Relaxed surfaces of KNi4As2 (R-3m)

Miller indices refer to the conventional cell with roughly a = 4.0 Å, c = 25.5 Å. A slab's termination, or an adsorbate's site, needn't be the most stable one. Unless it was free, the lattice is the bulk crystal's, which may come from another functional.

A (0001) slab (8 As, 4 K and 16 Ni atoms), relaxed in r2SCAN:
28
Lattice="3.9624 0 0 0 6.8631 0 0 0 32.5015" pbc="T T F"
K 0 6.859 7.983
As 0 2.307 10.221
As 1.981 5.659 10.151
Ni 1.981 1.108 10.705
Ni 0 4.584 10.802
Ni 0 0.021 11.54
Ni 1.981 3.391 11.497
Ni 0 2.309 12.535
Ni 1.981 5.689 12.473
Ni 1.981 1.121 13.235
Ni 0 4.593 13.317
As 1.981 3.424 13.819
As 0 0.007 13.851
K 1.981 5.715 16.247
K 0 2.292 16.255
As 1.981 1.137 18.65
As 0 4.583 18.683
Ni 1.981 3.414 19.184
Ni 0 0.023 19.266
Ni 0 2.318 20.028
Ni 1.981 5.698 19.966
Ni 1.981 1.122 20.961
Ni 0 4.616 21.004
Ni 1.981 3.423 21.699
Ni 0 0.036 21.796
As 1.981 5.7 22.281
As 0 2.348 22.35
K 1.981 1.148 24.518

A (0001) slab with H added as an adsorbate (16 As, 1 H, 8 K and 32 Ni atoms), relaxed in r2SCAN with the first 30 atoms held:
57
Lattice="3.9624 6.8631 0 -3.9624 6.8631 0 0 0 32.5015" pbc="T T F"
K 0 6.859 6.733
K 0 13.722 6.733
As -1.981 5.659 8.901
As 1.981 5.659 8.901
As 0 2.307 8.971
As 0 9.17 8.971
Ni -1.981 7.971 9.455
Ni 1.981 7.971 9.455
Ni 0 4.584 9.552
Ni 0 11.447 9.552
Ni -1.981 10.254 10.247
Ni 1.981 10.254 10.247
Ni 0 0.021 10.29
Ni 0 6.885 10.29
Ni -1.981 5.689 11.223
Ni 1.981 5.689 11.223
Ni 0 2.309 11.285
Ni 0 9.172 11.285
Ni -1.981 7.984 11.985
Ni 1.981 7.984 11.985
Ni 0 4.593 12.067
Ni 0 11.456 12.067
As 0 0.007 12.601
As 0 6.87 12.601
As -1.981 10.287 12.569
As 1.981 10.287 12.569
K 0 2.292 15.005
K -1.981 5.715 14.997
K 1.981 5.715 14.997
K 0 9.156 15.005
As 0 4.583 17.439
As -1.98 8.002 17.408
As 1.98 8.002 17.408
As 0 11.444 17.443
Ni -1.977 10.28 17.912
Ni 1.977 10.28 17.912
Ni 0 0.016 17.958
Ni 0 6.884 17.975
Ni 0 2.311 18.723
Ni -1.983 5.703 18.694
Ni 1.983 5.703 18.694
Ni 0 9.174 18.77
Ni -1.983 7.99 19.715
Ni 1.983 7.99 19.715
Ni 0 4.61 19.753
Ni 0 11.473 19.758
Ni 0 0.026 20.528
Ni 0 6.899 20.54
Ni -1.978 10.287 20.459
Ni 1.977 10.287 20.459
As 0 2.321 21.021
As -1.979 5.713 21.001
As 1.979 5.713 21
As 0 9.188 21.084
K -2.02 8.026 23.554
K 2.02 8.026 23.554
H 0 1.351 24.944

A (0001) slab with H added as an adsorbate (16 As, 1 H, 8 K and 32 Ni atoms), relaxed in r2SCAN with the first 30 atoms held:
57
Lattice="3.9624 6.8631 0 -3.9624 6.8631 0 0 0 32.5015" pbc="T T F"
K 0 6.859 6.733
K 0 13.722 6.733
As -1.981 5.659 8.901
As 1.981 5.659 8.901
As 0 2.307 8.971
As 0 9.17 8.971
Ni -1.981 7.971 9.455
Ni 1.981 7.971 9.455
Ni 0 4.584 9.552
Ni 0 11.447 9.552
Ni -1.981 10.254 10.247
Ni 1.981 10.254 10.247
Ni 0 0.021 10.29
Ni 0 6.885 10.29
Ni -1.981 5.689 11.223
Ni 1.981 5.689 11.223
Ni 0 2.309 11.285
Ni 0 9.172 11.285
Ni -1.981 7.984 11.985
Ni 1.981 7.984 11.985
Ni 0 4.593 12.067
Ni 0 11.456 12.067
As 0 0.007 12.601
As 0 6.87 12.601
As -1.981 10.287 12.569
As 1.981 10.287 12.569
K 0 2.292 15.005
K -1.981 5.715 14.997
K 1.981 5.715 14.997
K 0 9.156 15.005
As 1.981 8.01 17.378
As 0.006 4.579 17.489
As -1.981 7.99 17.453
As -0.006 11.442 17.489
Ni -1.981 3.474 17.829
Ni -3.94 6.851 17.922
Ni -0.022 6.851 17.922
Ni -1.981 10.271 17.965
Ni -0.08 2.275 18.64
Ni 1.981 5.735 18.619
Ni 0.08 9.138 18.64
Ni -1.981 5.727 18.882
Ni 1.981 7.933 19.697
Ni 0.195 4.476 19.84
Ni -1.981 8.3 19.788
Ni -0.195 11.34 19.84
Ni 1.981 10.265 20.351
Ni -3.883 6.849 20.457
Ni -0.08 6.849 20.457
As 0.063 2.32 20.945
As 1.981 5.723 20.933
As -0.063 9.183 20.945
As -1.981 5.583 21.161
Ni 1.981 3.497 21.591
H 1.981 3.5 23.129
K 1.981 8.127 23.136
K -1.981 7.784 23.345

A (0001) slab with H added as an adsorbate (16 As, 1 H, 8 K and 32 Ni atoms), relaxed in r2SCAN with the first 30 atoms held:
57
Lattice="3.9624 6.8631 0 -3.9624 6.8631 0 0 0 32.5015" pbc="T T F"
K 0 6.859 6.733
K 0 13.722 6.733
As -1.981 5.659 8.901
As 1.981 5.659 8.901
As 0 2.307 8.971
As 0 9.17 8.971
Ni -1.981 7.971 9.455
Ni 1.981 7.971 9.455
Ni 0 4.584 9.552
Ni 0 11.447 9.552
Ni -1.981 10.254 10.247
Ni 1.981 10.254 10.247
Ni 0 0.021 10.29
Ni 0 6.885 10.29
Ni -1.981 5.689 11.223
Ni 1.981 5.689 11.223
Ni 0 2.309 11.285
Ni 0 9.172 11.285
Ni -1.981 7.984 11.985
Ni 1.981 7.984 11.985
Ni 0 4.593 12.067
Ni 0 11.456 12.067
As 0 0.007 12.601
As 0 6.87 12.601
As -1.981 10.287 12.569
As 1.981 10.287 12.569
K 0 2.292 15.005
K -1.981 5.715 14.997
K 1.981 5.715 14.997
K 0 9.156 15.005
As -1.981 7.998 17.376
As 1.981 7.998 17.42
As 0 4.583 17.451
As 0.001 11.446 17.451
Ni -1.981 10.268 17.896
Ni 0.005 0.026 17.99
Ni -0.005 6.889 17.989
Ni 1.981 10.277 17.956
Ni -1.981 5.706 18.698
Ni 1.981 5.698 18.654
Ni 0.009 2.314 18.774
Ni -0.009 9.177 18.774
Ni -1.981 7.975 19.702
Ni 1.981 7.98 19.728
Ni 0.006 4.631 19.774
Ni -0.006 11.494 19.774
Ni -1.981 10.283 20.419
Ni 1.981 10.289 20.469
Ni -0.013 0.044 20.559
Ni 0.013 6.907 20.56
As -1.981 5.707 21.003
As 0.007 2.358 21.095
As 1.981 5.683 21.105
As -0.007 9.221 21.095
H 1.982 5.537 22.706
K -1.981 8.001 23.262
K 1.981 8.121 23.292

A (0001) slab with H added as an adsorbate (16 As, 1 H, 8 K and 32 Ni atoms), relaxed in r2SCAN with the first 30 atoms held:
57
Lattice="3.9624 6.8631 0 -3.9624 6.8631 0 0 0 32.5015" pbc="T T F"
K 0 6.859 6.733
K 0 13.722 6.733
As -1.981 5.659 8.901
As 1.981 5.659 8.901
As 0 2.307 8.971
As 0 9.17 8.971
Ni -1.981 7.971 9.455
Ni 1.981 7.971 9.455
Ni 0 4.584 9.552
Ni 0 11.447 9.552
Ni -1.981 10.254 10.247
Ni 1.981 10.254 10.247
Ni 0 0.021 10.29
Ni 0 6.885 10.29
Ni -1.981 5.689 11.223
Ni 1.981 5.689 11.223
Ni 0 2.309 11.285
Ni 0 9.172 11.285
Ni -1.981 7.984 11.985
Ni 1.981 7.984 11.985
Ni 0 4.593 12.067
Ni 0 11.456 12.067
As 0 0.007 12.601
As 0 6.87 12.601
As -1.981 10.287 12.569
As 1.981 10.287 12.569
K 0 2.292 15.005
K -1.981 5.715 14.997
K 1.981 5.715 14.997
K 0 9.156 15.005
As 0 11.44 17.405
As 0 4.582 17.494
As -1.99 8.005 17.469
As 1.99 8.005 17.469
Ni -1.951 3.413 17.846
Ni 1.951 3.413 17.846
Ni 0 0.026 17.927
Ni 0 6.881 18.005
Ni -2.012 5.675 18.63
Ni 2.012 5.675 18.63
Ni 0 9.248 18.644
Ni 0 2.286 18.871
Ni 0 11.505 19.734
Ni 0 4.801 19.843
Ni -1.743 7.861 19.809
Ni 1.743 7.861 19.809
Ni -1.993 10.271 20.379
Ni 1.993 10.271 20.379
Ni 0 0.116 20.481
As -2.002 5.717 20.94
As 2.002 5.717 20.94
As 0 9.132 20.945
As 0 2.406 21.153
Ni 0 6.808 21.509
H 0 6.725 23.062
K -2.039 8.189 23.349
K 2.039 8.189 23.349

A (0001) slab with CO added as an adsorbate (16 As, 1 C, 8 K, 32 Ni and 1 O atoms), relaxed in r2SCAN with the first 30 atoms held:
58
Lattice="3.9624 6.8631 0 -3.9624 6.8631 0 0 0 32.5015" pbc="T T F"
K 0 6.859 6.733
K 0 13.722 6.733
As -1.981 5.659 8.901
As 1.981 5.659 8.901
As 0 2.307 8.971
As 0 9.17 8.971
Ni -1.981 7.971 9.455
Ni 1.981 7.971 9.455
Ni 0 4.584 9.552
Ni 0 11.447 9.552
Ni -1.981 10.254 10.247
Ni 1.981 10.254 10.247
Ni 0 0.021 10.29
Ni 0 6.885 10.29
Ni -1.981 5.689 11.223
Ni 1.981 5.689 11.223
Ni 0 2.309 11.285
Ni 0 9.172 11.285
Ni -1.981 7.984 11.985
Ni 1.981 7.984 11.985
Ni 0 4.593 12.067
Ni 0 11.456 12.067
As 0 0.007 12.601
As 0 6.87 12.601
As -1.981 10.287 12.569
As 1.981 10.287 12.569
K 0 2.292 15.005
K -1.981 5.715 14.997
K 1.981 5.715 14.997
K 0 9.156 15.005
As -1.987 7.995 17.402
As 1.984 7.994 17.394
As -0.002 11.447 17.437
As -0.001 4.582 17.463
Ni -1.973 10.265 17.932
Ni 1.971 10.261 17.915
Ni -0.006 0.027 18.031
Ni 0.001 6.904 18.008
Ni -1.973 5.689 18.664
Ni 1.967 5.688 18.689
Ni -0.003 2.329 18.782
Ni 0.001 9.189 18.812
Ni -1.995 7.977 19.713
Ni 1.993 7.973 19.703
Ni -0.004 4.62 19.79
Ni -0.003 11.512 19.759
Ni 1.963 10.269 20.432
Ni 0.002 6.924 20.549
Ni -1.971 10.28 20.454
Ni -0.002 0.063 20.596
As -1.98 5.693 20.971
As 1.978 5.703 21.002
As -0.003 2.382 21.121
As -0.007 9.22 21.138
K 2.007 8.005 23.243
K -2.007 7.909 23.251
C 0.231 3.254 23.939
O -0.253 4.286 24.096

A (0001) slab with CO added as an adsorbate (16 As, 1 C, 8 K, 32 Ni and 1 O atoms), relaxed in r2SCAN with the first 30 atoms held:
58
Lattice="3.9624 6.8631 0 -3.9624 6.8631 0 0 0 32.5015" pbc="T T F"
K 0 6.859 6.733
K 0 13.722 6.733
As -1.981 5.659 8.901
As 1.981 5.659 8.901
As 0 2.307 8.971
As 0 9.17 8.971
Ni -1.981 7.971 9.455
Ni 1.981 7.971 9.455
Ni 0 4.584 9.552
Ni 0 11.447 9.552
Ni -1.981 10.254 10.247
Ni 1.981 10.254 10.247
Ni 0 0.021 10.29
Ni 0 6.885 10.29
Ni -1.981 5.689 11.223
Ni 1.981 5.689 11.223
Ni 0 2.309 11.285
Ni 0 9.172 11.285
Ni -1.981 7.984 11.985
Ni 1.981 7.984 11.985
Ni 0 4.593 12.067
Ni 0 11.456 12.067
As 0 0.007 12.601
As 0 6.87 12.601
As -1.981 10.287 12.569
As 1.981 10.287 12.569
K 0 2.292 15.005
K -1.981 5.715 14.997
K 1.981 5.715 14.997
K 0 9.156 15.005
As -1.984 8.004 17.402
As 1.984 8.004 17.402
As 0 11.457 17.416
As 0 4.578 17.453
Ni -1.963 10.29 17.942
Ni 1.963 10.29 17.942
Ni 0 0.006 18.032
Ni 0 6.875 17.957
Ni 0 2.325 18.708
Ni -1.964 5.709 18.749
Ni 1.964 5.709 18.749
Ni 0 9.143 18.762
Ni -2.021 7.994 19.716
Ni 2.021 7.994 19.716
Ni 0 11.46 19.731
Ni 0 4.585 19.777
Ni 0 6.897 20.449
Ni -1.97 10.288 20.457
Ni 1.97 10.288 20.457
Ni 0 13.708 20.575
As 0 2.314 21.026
As -1.958 5.683 21.078
As 1.958 5.683 21.078
As 0 9.197 21.074
K -1.95 8.021 23.23
K 1.95 8.021 23.23
C 0 5.624 23.786
O 0 4.516 24.087

A (0001) slab (16 As, 8 K and 32 Ni atoms), relaxed in r2SCAN with the first 30 atoms held:
56
Lattice="3.9624 6.8631 0 -3.9624 6.8631 0 0 0 32.5015" pbc="T T F"
K 0 6.859 6.733
K 0 13.722 6.733
As -1.981 5.659 8.901
As 1.981 5.659 8.901
As 0 2.307 8.971
As 0 9.17 8.971
Ni -1.981 7.971 9.455
Ni 1.981 7.971 9.455
Ni 0 4.584 9.552
Ni 0 11.447 9.552
Ni -1.981 10.254 10.247
Ni 1.981 10.254 10.247
Ni 0 0.021 10.29
Ni 0 6.885 10.29
Ni -1.981 5.689 11.223
Ni 1.981 5.689 11.223
Ni 0 2.309 11.285
Ni 0 9.172 11.285
Ni -1.981 7.984 11.985
Ni 1.981 7.984 11.985
Ni 0 4.593 12.067
Ni 0 11.456 12.067
As 0 0.007 12.601
As 0 6.87 12.601
As -1.981 10.287 12.569
As 1.981 10.287 12.569
K 0 2.292 15.005
K -1.981 5.715 14.997
K 1.981 5.715 14.997
K 0 9.156 15.005
As -0.001 4.582 17.445
As -1.982 7.994 17.398
As 1.981 7.995 17.397
As -0.001 11.446 17.443
Ni -1.981 10.265 17.925
Ni 1.98 10.266 17.926
Ni -0.002 0.033 18.015
Ni 0 6.897 18.012
Ni -1.981 5.695 18.68
Ni 1.979 5.692 18.684
Ni -0.001 2.326 18.795
Ni 0 9.189 18.797
Ni -1.982 7.983 19.709
Ni 1.982 7.982 19.708
Ni -0.002 4.633 19.766
Ni 0.001 11.498 19.763
Ni -1.981 10.287 20.447
Ni 1.979 10.283 20.451
Ni -0.001 0.058 20.569
Ni 0 6.921 20.565
As -1.982 5.709 20.989
As 1.981 5.71 20.994
As 0.001 2.367 21.116
As -0.002 9.228 21.118
K -1.983 7.993 23.267
K 1.981 8.007 23.267
